Relaxed surfaces of Cu3TiO4 (P2/m)

Miller indices refer to the conventional cell with roughly a = 5.5 Å, b = 3.0 Å, c = 6.0 Å, beta = 108.8°. A slab's termination, or an adsorbate's site, needn't be the most stable one. Unless it was free, the lattice is the bulk crystal's, which may come from another functional.

A (310) slab (48 Cu, 64 O and 16 Ti atoms, net moment 3 μB), relaxed in r2SCAN+U:
128
Lattice="10.4398 0 0 -2.0326 11.7988 0 0 0 26.6239" pbc="T T F"
O 2.899 10.083 7.014
O 4.441 1.872 7.138
Cu 4.697 0.075 7.192
O -0.29 2.581 7.838
O 9.109 7.507 7.897
Cu 8.999 5.612 7.988
Cu 8.485 3.256 8.061
Cu 7.479 8.445 8.215
Ti 2.264 9.189 8.347
Ti 3.498 2.683 8.364
O 2.039 3.882 8.412
O 6.787 3.687 8.463
Cu 1.635 5.622 8.528
O 5.969 9.469 8.486
O 1.483 7.418 8.556
O 0.509 9.707 8.647
O 2.281 1.43 8.937
Cu 0.474 11.457 8.961
Cu 6.822 5.366 9.109
Cu 5.9 11.185 9.091
Ti 0.711 2.596 9.263
Ti -0.237 8.035 9.295
O 7.851 1.204 9.461
O 6.796 7.151 9.539
Cu 6.19 2.245 9.596
Cu 5.122 8.198 9.632
O 4.473 3.23 9.89
O 3.397 9.188 9.871
O 8.708 9.18 10.052
Cu -1.888 10.974 10.226
O 0.023 0.966 10.33
O 9.72 3.309 10.358
Cu 4.43 5.017 10.447
Cu 9.526 5.068 10.417
Cu 3.409 10.975 10.425
O -1.032 6.842 10.607
O 5.378 0.958 10.875
O 4.342 6.833 10.854
Ti 8.865 1.721 10.993
Cu 3.62 1.86 11.12
Cu 2.588 7.734 11.058
Ti 7.865 7.918 11.186
O 0.863 8.616 11.206
O 1.914 2.811 11.313
O 7.254 2.862 11.585
O 6.202 8.761 11.637
Cu 0.851 10.412 11.731
Cu 7.099 4.63 11.832
Cu 1.938 4.556 11.86
Cu 6.038 10.535 11.869
O 6.951 6.393 12.14
O 7.908 0.491 12.178
O 2.849 0.405 12.272
O 1.876 6.36 12.311
Cu 1.074 1.456 12.499
Cu 0.1 7.325 12.503
Ti 6.368 1.593 12.647
Ti 5.326 7.286 12.588
O 9.767 2.328 12.849
O 8.772 8.331 12.859
O 4.683 2.405 13.085
O 3.706 8.319 13.056
Cu -0.677 4.12 13.29
Cu 4.511 4.17 13.319
Cu -1.673 10.138 13.334
Cu 3.578 10.088 13.305
O 5.439 0.054 13.539
O 4.384 5.939 13.568
O 0.355 0.132 13.775
O -0.682 5.927 13.764
Ti 3.754 0.866 13.977
Ti 2.763 6.972 14.035
Cu 9.048 1.003 14.125
Cu 7.99 6.933 14.121
O 6.214 7.898 14.313
O 2.215 1.968 14.446
O 7.273 2.054 14.352
O 1.138 7.865 14.484
Cu 2.052 3.723 14.755
Cu 0.991 9.628 14.792
Cu 6.152 9.702 14.764
Cu 7.239 3.846 14.893
O 1.888 5.497 14.987
O 0.836 11.396 15.039
O 6.175 11.447 15.311
O 7.226 5.642 15.417
Ti 0.225 6.34 15.437
Cu 6.502 0.599 15.504
Ti 1.257 0.738 15.631
Cu 5.502 6.524 15.566
O 4.744 1.501 15.749
O 3.748 7.425 15.77
O 9.122 7.416 16.017
Cu 4.681 3.283 16.199
Cu -1.436 9.19 16.207
Cu 3.66 9.241 16.177
O 10.099 1.493 16.294
O -1.631 10.949 16.266
Cu -0.462 3.284 16.398
O -0.618 5.078 16.572
O 3.617 11.028 16.734
O 4.692 5.07 16.753
Cu 3.932 0.215 17.027
Cu 2.968 6.06 16.992
O 1.294 7.107 17.085
O 2.272 1.255 17.162
Ti 8.326 6.223 17.329
Ti 7.379 11.662 17.36
Cu 2.19 3.073 17.532
Cu 1.267 8.892 17.515
O 7.842 1.029 17.687
Cu 7.616 2.801 17.663
O 7.581 4.551 17.976
O 2.121 4.789 18.138
O 6.606 6.84 18.068
Cu 6.455 8.636 18.096
O 6.051 10.376 18.212
O 1.302 10.571 18.161
Ti 5.826 5.069 18.277
Ti 4.592 11.575 18.26
Cu 0.61 5.813 18.409
Cu -0.909 8.646 18.636
Cu -0.395 11.002 18.563
O -1.02 6.751 18.726
O 8.379 11.677 18.786
Cu 5.426 2.384 19.432
O 5.681 0.587 19.486
O 5.19 4.175 19.61

A (31-2) slab (48 Cu, 64 O and 16 Ti atoms), relaxed in r2SCAN+U with the first 40 atoms held:
128
Lattice="10.4398 0 0 -1.6832 11.71 0 0 0 26.7143" pbc="T T F"
O 0.348 3.363 11.386
O 4.726 9.218 11.386
Cu 0.349 1.555 11.855
Cu 5.569 1.555 11.855
Cu -0.492 7.41 11.855
Cu 4.728 7.41 11.855
O 4.729 5.602 12.325
O -1.333 11.457 12.325
Ti 1.281 4.712 12.604
Cu 6.486 4.679 12.613
O -0.33 5.777 12.56
Cu 0.425 10.534 12.613
Ti 5.659 10.567 12.604
O 4.049 11.632 12.56
O 2.869 3.578 12.661
O 7.248 9.433 12.661
O 8.258 3.748 12.877
O 2.197 9.603 12.877
Cu 3.047 1.944 13.357
Cu 8.267 1.944 13.357
Cu 2.205 7.799 13.357
Cu 7.425 7.799 13.357
O 8.275 0.139 13.837
O 2.213 5.994 13.837
O 3.224 0.309 14.053
Ti 9.191 5.03 14.111
Cu 3.985 5.064 14.102
O 7.602 6.164 14.053
Ti 3.129 10.885 14.111
Cu 8.364 10.919 14.102
O 0.362 3.965 14.154
O 4.74 9.82 14.154
O 5.743 4.14 14.389
O -0.319 9.995 14.389
Cu 0.524 2.332 14.859
Cu 5.744 2.332 14.859
Cu -0.318 8.187 14.859
Cu 4.902 8.187 14.859
O 5.745 0.524 15.329
O -0.316 6.379 15.329
O 3.059 7.57 7.529
O 9.655 2.156 7.623
Cu 2.35 5.861 7.732
O 1.98 4.101 7.903
O 7.208 4.418 7.85
Cu 6.76 6.206 7.87
O 1.254 10.239 7.908
O 6.143 7.95 7.959
Ti 2.725 9.234 8.219
Cu 3.515 3.132 8.257
Ti 8.821 3.515 8.319
Cu 7.956 8.261 8.366
O 5.232 2.312 8.509
O -0.633 8.31 8.531
Cu 10.235 0.759 8.633
Cu 4.451 6.703 8.611
Cu 5.535 0.486 8.847
O 4.114 10.32 8.811
Cu -0.466 6.543 8.989
O -0.533 4.714 9.279
Ti 6.117 3.702 9.391
Ti 0.17 9.802 9.387
O 4.718 5.007 9.493
Cu 5.516 9.084 9.542
O -1.366 10.92 9.474
Cu 1.152 3.719 9.599
O 7.82 2.743 9.673
O 1.914 8.737 9.814
O 2.858 2.86 10.071
O 7.3 8.664 10.167
Cu 8.032 1.116 10.392
Cu 2.032 7.046 10.426
Cu 2.933 1.09 10.53
Cu 7.342 6.867 10.608
O 7.277 5.07 10.838
O 1.239 11.007 10.816
O 2.196 5.371 11.029
O 6.562 11.175 11.011
O 5.384 3.186 11.134
Cu 9.023 4.23 11.117
Ti 3.832 4.329 11.116
O -0.633 9.078 11.139
Cu 2.959 10.092 11.087
Ti 8.229 10.156 11.109
O 0.665 0.664 15.576
Ti 6.64 5.414 15.598
Cu 1.448 5.512 15.598
O 5.087 6.556 15.581
Ti 0.56 11.296 15.605
Cu 5.829 11.36 15.627
O 8.276 4.371 15.685
O 2.227 10.277 15.704
O 3.195 4.673 15.877
O 7.55 10.445 15.899
Cu 3.13 2.876 16.107
Cu 7.539 8.652 16.184
Cu 8.439 2.696 16.288
Cu 2.44 8.627 16.322
O 3.172 1.078 16.547
O 7.614 6.883 16.643
O 8.558 1.005 16.9
O 2.652 7 17.042
Cu 9.32 6.023 17.115
Cu 4.955 0.658 17.173
O 5.754 4.735 17.222
O -0.285 10.532 17.24
Ti 4.355 6.041 17.323
Ti 8.619 11.65 17.328
O 0.565 5.028 17.436
Cu 0.498 3.2 17.726
Cu 4.937 9.257 17.868
O 4.674 11.133 17.904
Cu 6.021 3.04 18.103
Cu 0.237 8.983 18.082
O 0.665 1.433 18.184
O 5.24 7.43 18.205
Cu 2.516 1.481 18.348
Ti 1.651 6.227 18.396
Ti 7.746 0.509 18.495
Cu 6.957 6.611 18.457
O 4.329 1.792 18.755
Cu 3.712 3.537 18.845
O 8.492 5.642 18.811
O 7.534 11.213 18.806
O 3.263 5.325 18.864
Cu 8.122 3.882 18.983
O 0.817 7.587 19.091
O 7.413 2.172 19.186

A (201) slab (60 Cu, 80 O and 20 Ti atoms), relaxed in r2SCAN+U with the first 56 atoms held:
160
Lattice="11.8457 0 0 2.9347 14.6754 0 0 0 25.2611" pbc="T T F"
O 2.935 13.231 10.647
O 5.897 13.224 10.636
O 8.858 13.231 10.647
O 11.82 13.224 10.636
O 1.481 3.296 10.704
O 4.425 3.296 10.704
O 7.404 3.296 10.704
O 10.348 3.296 10.704
Cu 1.476 1.736 11.574
Cu 4.438 1.736 11.574
Cu 7.399 1.736 11.574
Cu 10.361 1.736 11.574
Cu 2.944 9.074 11.574
Cu 5.905 9.074 11.574
Cu 8.867 9.074 11.574
Cu 11.828 9.074 11.574
O 1.472 0.177 12.445
O 4.451 0.177 12.445
O 7.395 0.177 12.445
O 10.373 0.177 12.445
O 2.952 4.917 12.502
O 5.914 4.925 12.513
O 8.875 4.917 12.502
O 11.836 4.925 12.513
Cu 1.48 6.273 12.631
Cu 4.416 6.274 12.63
Cu 7.403 6.273 12.631
Cu 10.339 6.274 12.63
Ti 5.896 13.633 12.603
Ti 11.819 13.633 12.603
O 5.906 7.623 12.748
O 11.829 7.623 12.748
Ti 2.935 13.589 12.659
Ti 8.858 13.589 12.659
O 2.944 7.63 12.759
O 8.867 7.63 12.759
O 4.425 12.37 12.816
O 7.369 12.37 12.816
O 10.348 12.37 12.816
O 13.292 12.37 12.816
Cu 2.953 3.473 13.687
Cu 5.914 3.473 13.687
Cu 8.876 3.473 13.687
Cu 11.837 3.473 13.687
Cu 4.42 10.811 13.687
Cu 7.382 10.811 13.687
Cu 10.343 10.811 13.687
Cu 13.304 10.811 13.687
O 4.416 9.252 14.557
O 7.394 9.252 14.557
O 10.338 9.252 14.557
O 13.317 9.252 14.557
O 2.935 13.999 14.625
O 5.896 13.991 14.614
O 8.857 13.999 14.625
O 11.819 13.991 14.614
Cu 2.768 5.731 7.939
Cu 8.691 5.731 7.939
Cu 6.078 5.72 7.954
Cu 12.001 5.72 7.954
O 4.42 11.22 8.034
O 7.382 11.203 8.011
O 10.343 11.22 8.034
O 13.305 11.203 8.011
O 4.421 8.81 8.305
O 7.382 8.811 8.337
O 10.344 8.81 8.305
O 13.305 8.811 8.337
O 2.942 1.443 8.421
O 5.933 1.43 8.417
O 8.865 1.443 8.421
O 11.856 1.43 8.417
Cu 1.471 2.632 8.413
Cu 4.441 2.628 8.403
Cu 7.394 2.632 8.413
Cu 10.364 2.628 8.403
O 2.937 3.978 8.531
O 5.932 3.968 8.54
O 8.86 3.978 8.531
O 11.854 3.968 8.54
Ti 2.942 10.172 8.494
Ti 5.898 10.173 8.499
Ti 8.865 10.172 8.494
Ti 11.821 10.173 8.499
Cu 4.43 7.244 9.162
Cu 10.353 7.244 9.162
Cu 1.461 7.311 9.288
Cu 7.384 7.311 9.288
Cu 2.948 0.069 9.564
Cu 5.932 0.06 9.562
Cu 8.871 0.069 9.564
Cu 11.855 0.06 9.562
O 4.441 5.775 10.218
O 10.364 5.775 10.218
O 1.464 5.803 10.296
O 7.387 5.803 10.296
O 2.939 10.511 10.35
O 5.901 10.517 10.353
O 8.861 10.511 10.35
O 11.824 10.517 10.353
Cu 4.409 11.926 10.44
Cu 7.388 11.925 10.444
Cu 10.331 11.926 10.44
Cu 13.311 11.925 10.444
Ti 2.956 4.514 10.54
Ti 8.879 4.514 10.54
Ti 5.913 4.489 10.578
Ti 11.836 4.489 10.578
Cu 1.481 0.64 14.742
Cu 4.439 0.64 14.741
Cu 7.404 0.64 14.742
Cu 10.362 0.64 14.741
O 2.957 2.046 14.93
O 5.92 2.049 14.93
O 8.88 2.046 14.93
O 11.842 2.049 14.93
Ti 5.906 8.101 15.029
Ti 11.828 8.101 15.029
O 1.461 6.795 15.137
O 4.427 6.794 15.135
O 7.384 6.795 15.137
O 10.35 6.794 15.135
Ti 2.944 8.097 15.061
Ti 8.867 8.097 15.061
Cu 2.936 12.603 15.843
Cu 8.859 12.603 15.843
Cu 1.47 5.173 15.915
Cu 4.431 5.172 15.914
Cu 7.393 5.173 15.915
Cu 10.354 5.172 15.914
Cu 5.899 12.652 15.885
Cu 11.822 12.652 15.885
O 2.943 8.809 16.744
O 5.904 8.806 16.722
O 8.866 8.809 16.744
O 11.827 8.806 16.722
Ti 2.957 2.388 16.761
Ti 5.919 2.41 16.754
Ti 8.88 2.388 16.761
Ti 11.842 2.41 16.754
O 1.48 3.636 16.891
O 4.435 3.636 16.89
O 7.402 3.636 16.891
O 10.358 3.636 16.89
Cu 4.434 10.102 16.94
Cu 7.372 10.102 16.94
Cu 10.357 10.102 16.94
Cu 13.295 10.102 16.94
O 2.941 11.326 17.063
O 8.864 11.326 17.063
O 5.902 11.353 17.092
O 11.825 11.353 17.092
Cu 4.317 14.056 17.182
Cu 7.476 14.057 17.181
Cu 10.24 14.056 17.182
Cu 13.398 14.057 17.181
O 1.476 1.247 17.381
O 4.439 1.247 17.381
O 7.399 1.247 17.381
O 10.362 1.247 17.381

A (11-2) slab (48 Cu, 64 O and 16 Ti atoms), relaxed in r2SCAN+U:
128
Lattice="6.215 0 0 2.793 14.2159 0 0 0 31.324" pbc="T T F"
O 3.469 12.023 7.987
Cu 6.63 13.482 8.124
Cu 2.987 13.882 8.078
O 5.968 3.994 8.161
O 3.033 3.909 8.406
O 7.7 8.868 8.4
O 7.118 11.626 8.422
O 3.516 1.099 8.483
O 4.233 9.362 8.517
O 6.253 1.456 8.553
Cu 1.38 2.872 8.569
Ti 4.572 2.853 8.562
Ti 2.668 10.329 8.572
Cu 5.685 10.488 8.684
Cu 6.127 5.366 9.347
Cu 3.034 5.478 9.441
Cu 4.335 12.551 9.522
Cu 7.694 12.565 10.009
Ti 7.578 8.292 10.147
O 2.97 7.142 10.328
Ti 3.254 1.011 10.402
O 4.51 2.587 10.376
O 6.348 6.834 10.412
Cu 4.469 8.475 10.368
O 2.506 9.924 10.394
O 1.795 2.354 10.492
O 6.022 9.649 10.476
Cu 6.421 1.234 10.594
O 4.887 13.774 10.746
O 4.919 0.006 10.846
Cu 1.762 3.925 11.521
Cu 4.672 4.002 11.456
Cu 2.956 11.161 11.584
Cu 6.167 11.065 11.682
O 4.65 8.007 12.33
O 7.508 8.211 12.253
O 3.164 1.093 12.424
Cu 3.127 6.77 12.425
Ti 6.279 6.785 12.407
O 1.636 5.483 12.531
O 0.381 0.953 12.583
O 4.999 5.29 12.638
O 3.418 12.431 12.745
Ti 4.72 13.931 12.715
O 6.259 12.576 12.772
Cu 7.793 13.946 12.761
Cu 4.726 9.465 13.525
Cu 7.833 9.506 13.484
Cu 3.326 2.442 13.576
Cu 6.597 2.451 13.656
O 6.159 6.655 14.353
O 3.315 6.427 14.455
Cu 1.802 5.182 14.571
Ti 4.905 5.172 14.568
Ti 3.263 12.199 14.624
O 4.545 13.693 14.604
O 6.501 3.943 14.728
O 8.161 10.802 14.722
O 4.798 10.943 14.692
Cu 6.374 12.29 14.685
O 7.946 13.574 14.654
O 3.671 3.69 14.797
Cu 3.286 7.927 15.539
Cu 6.48 7.959 15.529
Cu 1.985 0.792 15.793
Cu 5.181 0.826 15.782
O 4.793 5.063 16.525
O 1.962 4.809 16.592
Cu 4.885 10.678 16.635
O 6.461 12.025 16.629
O 3.099 12.167 16.599
Cu 6.662 3.569 16.75
O 6.717 9.275 16.717
O 3.315 9.395 16.667
Ti 7.996 10.771 16.697
Ti 3.56 3.58 16.753
O 5.149 2.325 16.866
O 2.305 2.097 16.968
Cu 1.869 6.301 17.665
Cu 5.138 6.312 17.743
Cu 3.427 13.463 17.836
Cu 6.532 13.503 17.796
O 5.002 10.392 18.548
Cu 3.467 9.024 18.56
Ti 6.541 9.036 18.606
O 7.843 10.536 18.576
O 3.465 3.464 18.684
O 1.871 7.799 18.737
O 6.828 3.269 18.791
Ti 2.186 1.967 18.915
Cu 5.338 1.982 18.897
O 5.302 7.66 18.897
O 3.815 0.746 18.991
O 0.958 0.541 19.069
Cu 5.094 11.903 19.639
Cu 8.303 11.807 19.738
Cu 6.703 4.827 19.801
Cu 3.792 4.751 19.867
O 3.548 8.747 20.476
O 6.374 9.193 20.574
Cu 2.046 7.518 20.727
O 6.672 6.399 20.829
O 5.237 13.319 20.846
O 2.117 1.919 20.909
O 3.957 6.166 20.946
Ti 5.212 7.742 20.919
O 8.752 13.044 20.927
Cu 3.996 0.278 20.954
O 5.495 1.61 20.993
Ti 0.887 0.461 21.174
Cu 3.567 10.404 21.312
Cu 6.923 10.418 21.799
Cu 5.431 3.274 21.88
Cu 2.34 3.387 21.975
Cu 5.573 12.48 22.638
Ti 8.591 12.639 22.749
Ti 3.894 5.9 22.76
Cu 7.087 5.878 22.751
O 2.214 7.295 22.768
O 4.95 7.654 22.839
O 7.026 13.607 22.806
O 5.433 4.843 22.915
O 4.141 11.343 22.9
O 3.559 14.1 22.921
O 2.499 4.758 23.161
Cu 2.057 9.086 23.242
Cu 4.63 9.487 23.198
O 7.79 10.944 23.333

A (101) slab (48 Cu, 64 O and 16 Ti atoms), relaxed in r2SCAN+U with the first 48 atoms held:
128
Lattice="9.7815 0 0 3.6078 11.2829 0 0 0 28.0172" pbc="T T F"
O 6.907 2.474 12.069
O 7.804 5.278 12.069
O 8.711 8.115 12.069
O 9.608 10.92 12.069
Cu 0 0 12.532
Ti 5.356 1.406 12.499
Cu 0.902 2.821 12.532
Cu 1.804 5.641 12.532
Ti 7.16 7.047 12.499
Cu 2.706 8.462 12.532
Ti 6.229 4.236 12.564
Ti 8.033 9.877 12.564
O 3.782 0.363 12.994
O 4.678 3.168 12.994
O 5.585 6.005 12.994
O 6.482 8.809 12.994
O 8.697 0.346 14.013
O 9.59 3.17 14.004
O 10.501 5.988 14.013
O 11.394 8.811 14.004
Cu 2.519 0.754 14.195
Cu 7.857 2.152 14.195
Cu 3.421 3.574 14.195
Cu 8.767 4.997 14.195
Cu 4.323 6.395 14.195
Cu 9.661 7.793 14.195
Cu 5.225 9.216 14.195
Cu 10.571 10.638 14.195
O 6.123 1.161 14.377
O 7.034 3.979 14.386
O 7.927 6.802 14.377
O 8.838 9.62 14.386
O 1.257 1.144 15.396
O 2.164 3.981 15.396
O 3.061 6.785 15.396
O 3.968 9.622 15.396
Ti 10.395 2.913 15.826
Ti 12.199 8.554 15.826
Ti 9.464 0.101 15.891
Cu 5.039 1.507 15.859
Cu 5.941 4.328 15.859
Ti 11.268 5.743 15.891
Cu 6.842 7.149 15.859
Cu 7.744 9.969 15.859
O 8.82 1.87 16.321
O 9.717 4.675 16.321
O 10.624 7.512 16.321
O 11.521 10.316 16.321
O 4.998 1.482 7.327
O 6.802 7.125 7.327
O 8.232 0.531 7.611
O 7.051 4.018 7.6
O 10.036 6.173 7.613
O 8.854 9.659 7.599
Cu 7.515 2.266 7.702
Cu 8.386 5.256 7.692
Cu 9.319 7.907 7.703
Cu 10.19 10.898 7.691
Cu 3.268 0.784 7.758
Cu 4.015 3.077 7.766
Cu 5.072 6.426 7.759
Cu 5.819 8.719 7.765
O 1.491 1.029 8.236
O 3.295 6.67 8.237
O 2.44 3.944 8.254
O 4.244 9.586 8.253
Ti 9.615 0.058 8.747
Ti 11.42 5.7 8.749
Cu 6.15 4.28 9.135
Cu 7.954 9.922 9.135
Cu 5.211 1.437 9.162
Cu 7.015 7.08 9.162
Ti 1.286 2.701 9.259
Ti 3.09 8.343 9.259
O 9.419 1.803 9.605
O 10.212 4.382 9.558
O 11.224 7.446 9.605
O 12.016 10.024 9.558
O 4.438 1.698 10.818
Cu 8.136 2.139 10.802
O 5.328 4.522 10.758
Cu 8.974 4.845 10.769
O 6.241 7.339 10.818
Cu 9.939 7.781 10.802
O 7.132 10.163 10.758
Cu 10.779 10.487 10.77
Cu 2.686 0.642 10.906
Cu 3.626 3.567 10.903
Cu 4.49 6.284 10.906
Cu 5.43 9.209 10.903
O 1.971 2.486 11
O 2.78 5.329 10.97
O 3.775 8.127 11
O 4.585 10.97 10.971
O 4.023 1.844 17.361
O 4.906 4.638 17.359
O 5.827 7.486 17.361
O 6.71 10.28 17.359
Cu 2.334 0.821 17.506
Cu 4.138 6.462 17.505
O 1.516 2.563 17.64
Cu 3.182 3.64 17.562
O 3.32 8.204 17.639
Cu 4.985 9.281 17.562
O 2.461 5.495 17.652
O 4.264 11.137 17.652
Cu 7.789 2.188 17.8
Cu 9.594 7.829 17.801
Cu 8.969 4.904 18.108
Cu 10.771 10.544 18.107
O 7.28 5.451 18.533
O 9.084 11.092 18.535
O 6.519 2.586 19.024
O 8.323 8.228 19.024
Ti 4.796 1.579 19.1
Cu 10.37 3.203 19.082
Ti 5.695 4.402 19.094
Cu 11.096 5.525 19.084
Ti 6.6 7.22 19.1
Cu 12.172 8.841 19.082
Ti 7.499 10.044 19.094
Cu 12.898 11.163 19.084
O 4.272 3.301 19.67
O 6.076 8.943 19.67
O 3.593 0.41 19.931
O 9.654 4.698 19.882
O 5.398 6.051 19.932
O 11.456 10.337 19.881

A (201) slab (60 Cu, 80 O and 20 Ti atoms, net moment 1 μB), relaxed in r2SCAN+U with the first 64 atoms held:
160
Lattice="11.8457 0 0 2.9347 14.6754 0 0 0 24.3908" pbc="T T F"
O 1.463 5.779 10.333
O 4.441 5.779 10.333
O 7.386 5.779 10.333
O 10.364 5.779 10.333
O 2.943 10.518 10.39
O 5.905 10.526 10.4
O 8.866 10.518 10.39
O 11.827 10.526 10.4
Ti 5.914 4.515 10.546
Ti 11.837 4.515 10.546
Ti 2.953 4.559 10.49
Ti 8.875 4.559 10.49
Cu 4.407 11.875 10.518
Cu 7.394 11.874 10.518
Cu 10.33 11.875 10.518
Cu 13.317 11.874 10.518
O 2.935 13.231 10.647
O 5.897 13.224 10.636
O 8.858 13.231 10.647
O 11.82 13.224 10.636
O 1.481 3.296 10.704
O 4.425 3.296 10.704
O 7.404 3.296 10.704
O 10.348 3.296 10.704
Cu 1.476 1.736 11.574
Cu 4.438 1.736 11.574
Cu 7.399 1.736 11.574
Cu 10.361 1.736 11.574
Cu 2.944 9.074 11.574
Cu 5.905 9.074 11.574
Cu 8.867 9.074 11.574
Cu 11.828 9.074 11.574
O 1.472 0.177 12.445
O 4.451 0.177 12.445
O 7.395 0.177 12.445
O 10.373 0.177 12.445
O 2.952 4.917 12.502
O 5.914 4.925 12.513
O 8.875 4.917 12.502
O 11.836 4.925 12.513
Cu 1.48 6.273 12.631
Cu 4.416 6.274 12.63
Cu 7.403 6.273 12.631
Cu 10.339 6.274 12.63
Ti 5.896 13.633 12.603
Ti 11.819 13.633 12.603
O 5.906 7.623 12.748
O 11.829 7.623 12.748
Ti 2.935 13.589 12.659
Ti 8.858 13.589 12.659
O 2.944 7.63 12.759
O 8.867 7.63 12.759
O 4.425 12.37 12.816
O 7.369 12.37 12.816
O 10.348 12.37 12.816
O 13.292 12.37 12.816
Cu 2.953 3.473 13.687
Cu 5.914 3.473 13.687
Cu 8.876 3.473 13.687
Cu 11.837 3.473 13.687
Cu 4.42 10.811 13.687
Cu 7.382 10.811 13.687
Cu 10.343 10.811 13.687
Cu 13.304 10.811 13.687
Cu 9.645 5.44 7.739
Cu 2.708 5.619 7.749
Cu 12.057 5.609 7.748
Cu 5.144 5.444 7.761
O 4.434 11.286 7.922
O 7.384 11.263 7.92
O 10.335 11.289 7.925
O 13.305 11.309 7.921
Cu 4.521 13.146 8.18
Cu 7.3 13.127 8.188
Cu 10.425 13.15 8.176
Cu 13.188 13.165 8.172
O 5.93 1.333 8.302
O 11.84 1.316 8.293
O 2.963 1.367 8.355
O 8.87 1.38 8.36
Cu 1.457 2.554 8.418
Cu 4.459 2.559 8.418
Cu 7.381 2.6 8.394
Cu 10.376 2.559 8.419
O 4.409 8.892 8.406
O 7.383 8.875 8.424
O 10.361 8.894 8.405
O 13.308 8.914 8.414
O 2.951 3.93 8.558
O 5.907 3.946 8.56
O 11.853 3.92 8.56
O 8.883 3.951 8.556
Ti 5.9 10.133 8.57
Ti 8.87 10.133 8.557
Ti 11.83 10.15 8.566
Ti 2.936 10.156 8.552
Cu 1.456 7.247 9.192
Cu 4.333 7.244 9.204
Cu 10.465 7.234 9.186
Cu 7.379 7.317 9.364
Cu 2.934 14.617 9.423
Cu 8.86 14.626 9.425
Cu 5.907 14.658 9.46
Cu 11.805 14.669 9.466
O 4.408 9.189 14.391
O 7.39 9.198 14.422
O 10.357 9.189 14.392
O 13.313 9.19 14.399
O 2.933 13.991 14.617
O 5.888 13.987 14.603
O 8.865 13.989 14.619
O 11.819 13.989 14.602
Cu 1.487 0.615 14.822
Cu 4.431 0.602 14.832
Cu 7.41 0.615 14.822
Cu 10.354 0.613 14.823
O 2.959 1.994 14.838
O 5.916 1.988 14.834
O 8.88 1.997 14.839
O 11.84 1.989 14.836
Ti 2.948 8.013 14.827
Ti 11.825 8.021 14.804
Ti 5.904 8.046 14.867
Ti 8.869 8.039 14.888
O 4.416 6.762 15.044
O 10.361 6.763 15.044
O 1.462 6.765 15.055
O 7.384 6.791 15.108
Cu 2.954 12.499 15.71
Cu 5.793 12.51 15.709
Cu 8.967 12.505 15.717
Cu 11.808 12.501 15.7
Cu 1.468 5.169 15.889
Cu 4.433 5.169 15.889
Cu 7.389 5.183 15.917
Cu 10.356 5.17 15.889
O 2.934 8.786 16.612
O 5.836 8.794 16.6
O 8.936 8.789 16.611
O 11.837 8.789 16.602
Ti 2.957 2.329 16.718
Ti 5.918 2.328 16.712
Ti 8.88 2.329 16.72
Ti 11.841 2.33 16.714
O 1.475 3.647 16.831
O 4.438 3.646 16.832
O 7.397 3.646 16.832
O 10.359 3.648 16.831
Cu 4.397 9.993 16.783
Cu 7.383 10.044 16.807
Cu 10.375 9.992 16.784
Cu 13.307 9.979 16.776
O 2.921 11.168 16.903
O 5.799 11.206 16.922
O 8.967 11.2 16.928
O 11.848 11.171 16.894
O 1.475 1.239 17.143
O 4.437 1.236 17.138
O 7.398 1.238 17.143
O 10.36 1.238 17.144
